Relaxed structures from a DFT study of W(NtBu)2(NMe2)2 adsorbed on bare Ru(0001)

They can include metastable forms and reference structures, such as a clean host or a free molecule. Learned potentials proposed many of the starting structures, and made any amorphous part.

A slab (C12H30N4Ru100W), relaxed in rev-vdW-DF2 with the first 50 atoms held:
147
Lattice="13.5565 0 0 -6.7782 11.7403 0 0 0 30.159" pbc="T T F"
Ru 0 1.565 5.027
Ru 2.711 1.565 5.027
Ru 5.423 1.565 5.027
Ru 8.134 1.565 5.027
Ru 10.845 1.565 5.027
Ru -1.356 3.914 5.027
Ru 1.356 3.914 5.027
Ru 4.066 3.914 5.027
Ru 6.778 3.914 5.027
Ru 9.49 3.914 5.027
Ru -2.711 6.262 5.027
Ru 0 6.262 5.027
Ru 2.711 6.262 5.027
Ru 5.423 6.262 5.027
Ru 8.134 6.262 5.027
Ru -4.066 8.609 5.027
Ru -1.356 8.609 5.027
Ru 1.356 8.609 5.027
Ru 4.066 8.609 5.027
Ru 6.778 8.609 5.027
Ru -5.423 10.958 5.027
Ru -2.711 10.958 5.027
Ru 0 10.958 5.027
Ru 2.711 10.958 5.027
Ru 5.423 10.958 5.027
Ru 1.356 0.783 7.164
Ru 4.066 0.783 7.164
Ru 6.778 0.783 7.164
Ru 9.49 0.783 7.164
Ru 12.2 0.783 7.164
Ru 0 3.131 7.164
Ru 2.711 3.131 7.164
Ru 5.423 3.131 7.164
Ru 8.134 3.131 7.164
Ru 10.845 3.131 7.164
Ru -1.356 5.479 7.164
Ru 1.356 5.479 7.164
Ru 4.066 5.479 7.164
Ru 6.778 5.479 7.164
Ru 9.49 5.479 7.164
Ru -2.711 7.827 7.164
Ru 0 7.827 7.164
Ru 2.711 7.827 7.164
Ru 5.423 7.827 7.164
Ru 8.134 7.827 7.164
Ru -4.066 10.175 7.164
Ru -1.356 10.175 7.164
Ru 1.356 10.175 7.164
Ru 4.066 10.175 7.164
Ru 6.778 10.175 7.164
Ru 0 1.571 9.298
Ru 2.712 1.571 9.299
Ru 5.422 1.57 9.307
Ru 8.133 1.572 9.297
Ru 10.846 1.565 9.3
Ru -1.356 3.909 9.29
Ru 1.35 3.904 9.3
Ru 4.067 3.919 9.304
Ru 6.78 3.913 9.299
Ru 9.488 3.913 9.295
Ru -2.713 6.259 9.292
Ru -0.006 6.265 9.294
Ru 2.72 6.278 9.324
Ru 5.414 6.282 9.327
Ru 8.135 6.261 9.297
Ru -4.061 8.613 9.295
Ru -1.356 8.611 9.305
Ru 1.369 8.616 9.318
Ru 4.058 8.604 9.302
Ru 6.765 8.603 9.322
Ru -5.421 10.959 9.295
Ru -2.716 10.958 9.306
Ru 0.006 10.952 9.294
Ru 2.698 10.954 9.277
Ru 5.426 10.953 9.282
Ru 9.533 0.804 11.345
Ru -1.387 5.478 11.348
Ru -0.041 7.805 11.341
Ru 1.353 0.78 11.365
Ru 4.043 0.798 11.361
Ru 6.759 0.824 11.36
Ru 12.204 0.779 11.359
Ru -0.014 3.103 11.359
Ru 2.716 3.113 11.357
Ru 5.42 3.134 11.36
Ru 8.144 3.14 11.358
Ru 10.846 3.124 11.365
Ru 1.33 5.443 11.361
Ru 4.074 5.436 11.371
Ru 6.797 5.436 11.369
Ru 9.515 5.464 11.352
Ru -2.697 7.818 11.357
Ru 8.185 7.837 11.361
Ru -4.059 10.191 11.353
Ru -1.403 10.174 11.359
Ru 4.064 10.21 11.365
Ru 6.789 10.213 11.357
Ru 2.629 7.781 11.519
Ru 5.538 7.796 11.532
Ru 1.328 10.209 11.463
H 1.235 5.111 13.341
H 7.02 0.692 13.399
H 8.581 7.851 13.422
H 7.42 5.734 13.471
W 4.098 8.887 13.54
N 1.092 10.446 13.488
N 2.677 7.651 13.616
N 5.748 7.972 13.591
H -1.025 10.137 13.613
H 8.83 0.58 13.659
H 3.674 5.128 13.749
H 0.207 6.551 13.828
C 7.871 0.073 13.891
H 0.01 8.681 13.858
C 1.011 5.873 14.145
C -0.041 9.764 14.051
H 6.151 10.924 14.212
H 7.963 9.291 14.309
C 8.074 8.199 14.36
C 6.958 5.977 14.458
H 6.037 5.395 14.563
C 2.281 6.595 14.579
C 6.735 7.489 14.578
H 11.847 0.488 14.74
C 3.388 5.55 14.736
N 4.261 10.278 14.93
H 7.654 0.203 14.973
H 0.624 5.234 14.955
C 5.396 11.195 14.965
H -0.127 9.937 15.145
H 7.687 5.632 15.209
H 4.278 5.992 15.194
H 8.791 7.94 15.156
H 3.047 4.708 15.36
H 2.378 10.028 15.847
C 2.022 7.253 15.947
H 1.196 7.975 15.885
C 6.26 7.824 16.007
C 3.309 10.587 15.985
H 5.871 11.191 15.966
H 3.073 11.667 15.988
H 5.274 7.388 16.22
H 6.193 8.91 16.152
H 2.923 7.779 16.298
H 1.761 6.488 16.693
H 6.977 7.418 16.736
H 3.735 10.338 16.977

A slab (C12H30N4Ru100W), relaxed in vdW-DF2 with the first 50 atoms held:
147
Lattice="13.9732 0 0 -6.9866 12.1011 0 0 0 31.086" pbc="T T F"
Ru 0 1.613 5.181
Ru 2.795 1.613 5.181
Ru 5.589 1.613 5.181
Ru 8.384 1.613 5.181
Ru 11.178 1.613 5.181
Ru -1.398 4.034 5.181
Ru 1.398 4.034 5.181
Ru 4.191 4.034 5.181
Ru 6.986 4.034 5.181
Ru 9.782 4.034 5.181
Ru -2.795 6.455 5.181
Ru 0 6.455 5.181
Ru 2.795 6.455 5.181
Ru 5.589 6.455 5.181
Ru 8.384 6.455 5.181
Ru -4.191 8.874 5.181
Ru -1.398 8.874 5.181
Ru 1.398 8.874 5.181
Ru 4.191 8.874 5.181
Ru 6.986 8.874 5.181
Ru -5.589 11.295 5.181
Ru -2.795 11.295 5.181
Ru 0 11.295 5.181
Ru 2.795 11.295 5.181
Ru 5.589 11.295 5.181
Ru 1.398 0.807 7.384
Ru 4.191 0.807 7.384
Ru 6.986 0.807 7.384
Ru 9.782 0.807 7.384
Ru 12.575 0.807 7.384
Ru 0 3.227 7.384
Ru 2.795 3.227 7.384
Ru 5.589 3.227 7.384
Ru 8.384 3.227 7.384
Ru 11.178 3.227 7.384
Ru -1.398 5.647 7.384
Ru 1.398 5.647 7.384
Ru 4.191 5.647 7.384
Ru 6.986 5.647 7.384
Ru 9.782 5.647 7.384
Ru -2.795 8.068 7.384
Ru 0 8.068 7.384
Ru 2.795 8.068 7.384
Ru 5.589 8.068 7.384
Ru 8.384 8.068 7.384
Ru -4.191 10.487 7.384
Ru -1.398 10.487 7.384
Ru 1.398 10.487 7.384
Ru 4.191 10.487 7.384
Ru 6.986 10.487 7.384
Ru 0 1.617 9.582
Ru 2.791 1.621 9.577
Ru 5.584 1.623 9.582
Ru 8.384 1.614 9.577
Ru 11.179 1.615 9.581
Ru -1.4 4.03 9.578
Ru 1.391 4.026 9.583
Ru 4.191 4.04 9.586
Ru 6.989 4.035 9.582
Ru 9.783 4.033 9.577
Ru -2.796 6.45 9.574
Ru -0.006 6.457 9.577
Ru 2.801 6.482 9.616
Ru 5.582 6.483 9.616
Ru 8.385 6.452 9.576
Ru -4.184 8.877 9.577
Ru -1.392 8.875 9.581
Ru 1.422 8.89 9.623
Ru 4.18 8.868 9.598
Ru 6.971 8.864 9.613
Ru -5.587 11.3 9.577
Ru -2.804 11.295 9.582
Ru 0.018 11.283 9.589
Ru 2.777 11.283 9.567
Ru 5.582 11.284 9.574
Ru 1.392 0.803 11.709
Ru 4.179 0.816 11.701
Ru 9.825 0.825 11.69
Ru 12.571 0.799 11.701
Ru 6.941 0.855 11.678
Ru -0.012 3.205 11.707
Ru 2.796 3.218 11.7
Ru 5.593 3.228 11.703
Ru 8.392 3.223 11.705
Ru 11.174 3.216 11.711
Ru 1.369 5.604 11.689
Ru 4.196 5.61 11.711
Ru 7.008 5.595 11.702
Ru 9.805 5.634 11.697
Ru -1.42 5.653 11.697
Ru -0.045 8.046 11.688
Ru -2.777 8.061 11.705
Ru 8.453 8.07 11.691
Ru -4.18 10.502 11.696
Ru -1.452 10.498 11.682
Ru 4.177 10.503 11.744
Ru 6.997 10.531 11.695
Ru 2.695 8.018 11.913
Ru 5.754 8.02 11.934
Ru 1.335 10.563 11.957
H 1.084 5.627 13.929
N 1.015 10.84 13.948
H 7.684 5.993 14.031
H 8.757 8.308 14.008
W 4.288 9.106 13.998
N 5.96 8.199 14.088
H 3.627 5.29 14.185
N 2.823 7.924 14.18
H 9.104 0.527 14.267
H -0.027 9.033 14.307
H 7.34 0.736 14.365
C 8.176 0.05 14.595
H 6.309 11.263 14.63
H 0.283 7.007 14.704
C 0.038 10.044 14.705
H -0.97 10.493 14.667
C 1.049 6.245 14.838
C 7.238 6.228 15.004
C 8.27 8.53 14.968
H 8.104 9.607 15.017
H 6.337 5.627 15.12
C 6.948 7.743 15.126
C 3.47 5.701 15.189
C 2.43 6.846 15.163
H 12.219 0.415 15.254
N 4.453 10.541 15.391
C 5.589 11.49 15.415
H 0.735 5.571 15.641
H 4.426 6.05 15.569
H 8.981 8.242 15.749
H 1.215 12.042 15.685
H 3.12 4.883 15.826
H 7.961 5.921 15.765
H 0.329 9.988 15.765
H 2.637 10.23 16.438
H 6.101 11.451 16.387
C 3.562 10.788 16.538
C 2.343 7.473 16.583
C 6.402 8.024 16.556
H 1.563 8.235 16.624
H 3.323 11.855 16.613
H 5.46 7.504 16.735
H 6.245 9.09 16.718
H 3.291 7.926 16.876
H 2.099 6.697 17.314
H 7.126 7.668 17.292
H 4.054 10.491 17.476
